Relaxed structures: Fm-3m BaF2(110) on P21/c LaTaO4(001)

3 cells of BaF2(110) on 2 of LaTaO4(001), with [1-1-2] along [100]; the film is strained by +4.3% and +1.1% in the plane and −2.2% along its normal. The learned potential PET-MAD placed the film on the substrate, for up to three pairs of terminations. DFT then relaxed up to 6 Å on each side of the interface, with the rest of the substrate held and the rest of the film rigid, and the same atoms of each slab alone.

The interface (27 Ba, 54 F, 20 La, 80 O and 20 Ta atoms), relaxed in r2SCAN+rVV10:
201
Lattice="0 7.6174 0 -11.1223 0 0 0 0 50.4" pbc="T T F"
O -6.449 6.213 6.565
O -0.887 6.213 6.565
La -9.896 5.047 6.943
La -4.335 5.047 6.943
O -8.465 2.759 7.125
O -2.904 2.759 7.125
O -10.964 3.07 7.424
O -5.403 3.07 7.424
O -8.87 7.516 7.502
O -3.309 7.516 7.502
Ta -9.726 1.602 7.858
Ta -4.165 1.602 7.858
Ta -7.003 6.748 8.241
Ta -1.442 6.748 8.241
O -5.987 0.768 8.366
O -0.425 0.768 8.366
O -8.31 5.225 8.631
O -2.748 5.225 8.631
O -5.607 5.518 8.885
O -0.045 5.518 8.885
La -7.034 3.267 9.116
La -1.473 3.267 9.116
O -9.133 1.871 9.596
O -3.572 1.871 9.596
O -7.384 7.113 10.38
O -1.823 7.113 10.38
La -9.579 5.932 10.682
La -4.018 5.932 10.682
O -11.07 3.439 10.97
O -5.509 3.439 10.97
O -8.445 3.899 11.234
O -2.884 3.899 11.234
Ta -9.642 2.319 11.549
Ta -4.081 2.319 11.549
O -10.614 0.638 11.564
O -5.053 0.638 11.564
O -7.871 1.579 12.172
O -2.31 1.579 12.172
Ta -6.863 7.521 12.243
Ta -1.301 7.521 12.243
O -5.653 5.933 12.486
O -0.092 5.933 12.486
O -8.286 6.33 12.726
O -2.725 6.33 12.726
La -6.833 3.959 13.037
La -1.271 3.959 13.037
O -10.201 2.684 13.375
O -4.64 2.684 13.375
O -6.482 0.298 14.168
O -0.921 0.298 14.168
La -9.851 6.64 14.506
La -4.29 6.64 14.506
O -8.397 4.269 14.818
O -2.836 4.269 14.818
O -11.03 4.666 15.057
O -5.469 4.666 15.057
Ta -9.821 3.078 15.301
Ta -4.26 3.078 15.301
O -8.813 1.403 15.371
O -3.252 1.403 15.371
O -6.032 2.352 15.995
O -0.471 2.352 15.995
Ta -7.04 0.676 16.065
Ta -1.479 0.676 16.065
O -8.25 6.706 16.309
O -2.689 6.706 16.309
O -5.617 7.103 16.548
O -0.056 7.103 16.548
La -7.07 4.732 16.86
La -1.509 4.732 16.86
O -9.263 3.456 17.197
O -3.702 3.456 17.197
O -7.421 1.071 17.991
O -1.86 1.071 17.991
La -9.613 7.413 18.328
La -4.052 7.413 18.328
O -11.067 5.042 18.64
O -5.506 5.042 18.64
O -8.434 5.439 18.879
O -2.873 5.439 18.879
Ta -9.643 3.851 19.123
Ta -4.082 3.851 19.123
O -10.651 2.175 19.193
O -5.09 2.175 19.193
O -7.84 3.131 19.808
O -2.284 3.124 19.832
Ta -6.871 1.439 19.875
Ta -1.308 1.432 19.856
O -5.668 7.493 20.13
O -0.103 7.486 20.133
O -8.318 0.31 20.392
O -2.747 0.304 20.392
La -6.832 5.479 20.645
La -1.222 5.464 20.663
O -10.174 4.247 20.992
O -4.671 4.199 20.989
O -6.48 1.81 21.877
O -0.892 1.784 21.862
La -4.264 0.576 22.25
La -9.84 0.533 22.258
O -8.386 5.836 22.414
O -2.841 5.776 22.394
O -5.484 6.183 22.625
O -11.062 6.201 22.71
O -8.808 2.943 23.001
O -3.273 2.914 22.987
Ta -9.773 4.614 23.023
Ta -4.257 4.575 22.955
O -0.475 3.878 23.638
Ta -7.061 2.122 23.706
Ta -1.45 2.151 23.653
O -6.014 3.853 23.76
O -8.224 0.591 23.997
O -2.635 0.589 24.018
O -5.671 1 24.33
La -6.946 6.318 24.335
O -0.16 1.052 24.432
La -1.589 6.109 24.357
O -3.792 5.12 24.741
O -9.221 5.153 24.754
F -2.085 2.949 25.54
F -7.42 2.708 25.677
Ba -4.956 3.362 26.353
F -6.547 5.806 26.738
F -0.795 6 26.748
Ba -1.423 0.977 26.975
Ba -9.219 6.082 27.033
F -10.078 0.718 27.401
F -3.874 1.378 27.463
F -4.175 4.712 28.689
F -6.251 2.25 28.821
Ba -5.209 7.275 28.788
Ba -8.832 2.197 28.943
F -0.626 2.35 29.009
F -9.91 4.65 28.998
Ba -1.548 4.77 28.997
F -2.417 7.186 29.039
F -7.888 7.308 29.011
Ba -5.202 3.462 30.948
F -9.849 0.937 31.034
F -4.28 0.94 31.005
F -6.106 5.986 31.008
F -0.516 6.032 31.05
Ba -1.519 0.949 31.073
F -7.933 3.516 31.075
F -2.492 3.48 31.073
Ba -8.871 6.026 31.092
Ba -8.902 2.212 33.18
F -6.147 2.199 33.181
F -0.538 2.227 33.18
F -9.854 4.738 33.181
F -4.245 4.766 33.18
Ba -1.488 4.751 33.18
F -7.953 7.305 33.18
Ba -5.195 7.29 33.18
F -2.439 7.277 33.181
F -9.854 0.929 35.309
Ba -1.488 0.942 35.309
F -4.245 0.957 35.309
F -7.953 3.496 35.309
Ba -5.195 3.481 35.309
F -2.439 3.469 35.309
Ba -8.902 6.02 35.309
F -6.147 6.008 35.309
F -0.538 6.036 35.309
Ba -8.902 2.212 37.438
F -6.147 2.199 37.438
F -0.538 2.227 37.438
F -9.854 4.738 37.438
F -4.245 4.766 37.438
Ba -1.488 4.751 37.438
F -7.953 7.305 37.438
Ba -5.195 7.29 37.438
F -2.439 7.277 37.438
F -9.851 0.934 39.59
Ba -1.489 0.942 39.555
F -4.245 0.957 39.591
F -7.953 3.496 39.591
Ba -5.197 3.482 39.555
F -2.437 3.473 39.59
Ba -8.904 6.021 39.555
F -6.144 6.012 39.59
F -0.538 6.035 39.591
F -6.139 2.203 41.707
F -0.544 2.223 41.705
F -9.846 4.742 41.707
F -4.251 4.762 41.705
F -7.959 7.301 41.705
F -2.432 7.281 41.707
Ba -8.902 2.211 41.798
Ba -1.488 4.75 41.798
Ba -5.195 7.289 41.798
Ba -1.488 0.94 43.699
Ba -5.195 3.479 43.699
Ba -8.903 6.018 43.699
F -9.947 0.826 43.77
F -4.149 1.052 43.78
F -2.532 3.365 43.77
F -7.857 3.592 43.78
F -6.239 5.904 43.77
F -0.442 6.131 43.78

The strained slab of Fm-3m BaF2(110) alone (27 Ba and 54 F atoms), relaxed in r2SCAN+rVV10:
81
Lattice="0 7.6174 0 -11.1223 0 0 0 0 30.24" pbc="T T F"
F -9.937 0.836 6.675
Ba -1.483 0.945 6.739
F -4.152 1.055 6.673
F -2.522 3.375 6.675
Ba -5.19 3.485 6.738
F -7.859 3.594 6.673
F -6.23 5.915 6.676
Ba -8.898 6.023 6.739
F -0.445 6.132 6.673
Ba -8.898 2.215 8.651
F -6.137 2.204 8.731
F -0.536 2.23 8.732
F -9.844 4.742 8.732
F -4.243 4.769 8.732
Ba -1.483 4.753 8.651
F -7.95 7.308 8.732
Ba -5.19 7.294 8.65
F -2.431 7.282 8.731
F -9.854 0.932 10.85
F -7.943 3.498 10.85
F -2.439 3.471 10.85
F -0.528 6.038 10.849
Ba -1.484 0.946 10.882
F -4.236 0.96 10.85
Ba -5.192 3.485 10.882
Ba -8.899 6.024 10.882
F -6.147 6.01 10.85
Ba -8.899 2.214 12.993
F -6.143 2.202 12.993
F -0.534 2.23 12.993
F -9.85 4.741 12.993
F -4.241 4.769 12.993
Ba -1.484 4.753 12.993
F -7.949 7.308 12.993
Ba -5.191 7.293 12.993
F -2.436 7.28 12.993
F -9.85 0.932 15.122
Ba -1.484 0.945 15.122
F -4.241 0.96 15.122
F -7.949 3.499 15.122
Ba -5.191 3.484 15.122
F -2.436 3.471 15.122
Ba -8.899 6.023 15.122
F -6.143 6.01 15.122
F -0.534 6.038 15.122
Ba -8.899 2.214 17.25
F -6.143 2.202 17.251
F -0.534 2.23 17.251
F -9.85 4.741 17.251
F -4.241 4.769 17.251
Ba -1.484 4.753 17.25
F -7.949 7.308 17.251
Ba -5.191 7.293 17.25
F -2.436 7.28 17.251
F -9.848 0.937 19.403
Ba -1.485 0.945 19.368
F -4.242 0.96 19.403
F -7.949 3.499 19.403
Ba -5.193 3.484 19.368
F -2.433 3.476 19.403
Ba -8.9 6.023 19.368
F -6.14 6.015 19.403
F -0.534 6.038 19.403
F -6.135 2.205 21.52
F -0.54 2.225 21.518
F -9.842 4.745 21.52
F -4.247 4.764 21.518
F -7.955 7.304 21.518
F -2.428 7.284 21.52
Ba -8.899 2.213 21.611
Ba -1.484 4.753 21.611
Ba -5.191 7.292 21.611
Ba -1.484 0.942 23.512
Ba -5.191 3.482 23.512
Ba -8.899 6.021 23.512
F -9.943 0.828 23.583
F -4.146 1.055 23.593
F -2.528 3.367 23.583
F -7.853 3.594 23.593
F -6.235 5.907 23.583
F -0.438 6.133 23.593
